Relaxed structures: Ge0.9375Sn0.0625/Si0.59375Ge0.40625 on Si0.25Ge0.75(001)

Each layer is strained to the substrate's lattice, and an alloy is one quasirandom cell.

A superlattice of the two layers (Ge64Si30Sn2), relaxed in r2SCAN:
96
Lattice="7.9139 0 0 0 7.9139 0 0 0 33.7348" pbc="T T T"
Ge 3.956 0.016 0.748
Ge 3.966 3.942 0.726
Ge 7.904 3.961 0.706
Ge 0 7.91 0.716
Ge 1.975 3.964 2.124
Ge 5.94 0.001 2.171
Ge 5.937 3.957 2.167
Ge 1.973 7.908 2.171
Ge 1.98 2.006 3.561
Ge 5.933 1.981 3.602
Ge 1.975 5.908 3.581
Ge 5.934 5.934 3.609
Ge 0.019 2 4.993
Ge 3.937 1.998 5.024
Ge 0.014 5.914 5.032
Ge 3.938 5.915 5.032
Ge 0.079 0.024 6.388
Ge 3.869 0.001 6.421
Ge 7.913 3.93 6.478
Ge 3.956 3.953 6.509
Ge 1.955 0.024 7.916
Sn 5.947 0.019 7.937
Ge 1.959 3.94 7.932
Ge 5.953 3.929 7.944
Ge 1.895 5.942 9.318
Ge 1.975 1.981 9.41
Ge 6.03 5.841 9.413
Ge 5.93 2.062 9.504
Ge 0.018 1.996 10.891
Ge 3.932 2.003 10.903
Ge 0.03 5.919 10.882
Sn 3.938 5.922 10.886
Ge 0.003 0.003 12.317
Ge 0.03 3.956 12.346
Ge 3.958 0.09 12.394
Ge 3.931 3.877 12.434
Ge 1.966 0.022 13.794
Ge 5.951 0.021 13.79
Ge 1.959 3.936 13.836
Ge 5.956 3.94 13.787
Ge 5.957 1.982 15.242
Ge 1.982 5.945 15.217
Ge 5.933 5.935 15.206
Ge 1.96 1.97 15.266
Ge 0 5.942 16.639
Ge 3.965 1.998 16.672
Ge 7.908 1.973 16.687
Ge 3.958 5.914 16.656
Ge 0.001 3.968 18.083
Si 3.958 3.962 18.064
Ge 3.962 7.907 18.089
Ge 7.91 7.904 18.098
Si 2.01 3.958 19.427
Si 5.906 3.984 19.419
Si 1.979 7.913 19.463
Si 5.936 7.888 19.468
Si 1.986 1.988 20.776
Ge 5.928 1.995 20.8
Si 1.968 5.926 20.761
Si 5.947 5.92 20.786
Si 0.037 2.012 22.132
Si 0.014 5.898 22.103
Ge 3.944 5.929 22.15
Si 3.919 1.984 22.155
Si 3.941 0.029 23.487
Si 3.919 3.928 23.508
Si 0.042 3.963 23.482
Ge 0.017 7.904 23.459
Ge 5.91 0.005 24.849
Ge 5.941 3.95 24.82
Ge 2.007 0 24.904
Si 1.976 3.955 24.874
Si 1.959 2.012 26.248
Si 2.012 5.899 26.24
Ge 5.96 1.988 26.27
Ge 5.9 5.923 26.261
Si 0.035 1.985 27.616
Ge 3.925 2.016 27.647
Ge 0.036 5.929 27.607
Si 3.92 5.897 27.639
Ge 0.022 0.027 29.008
Ge 0.015 3.93 29.022
Si 3.943 3.986 29.038
Ge 3.936 7.882 29.016
Si 1.975 0.003 30.416
Si 1.999 3.955 30.404
Si 5.917 3.978 30.358
Si 5.94 7.894 30.356
Si 1.986 1.98 31.747
Ge 5.924 1.976 31.721
Si 1.95 5.935 31.721
Si 5.964 5.939 31.693
Si 0.016 1.979 33.077
Si 3.938 1.973 33.095
Ge 3.965 5.942 33.054
Si 7.906 5.936 33.059
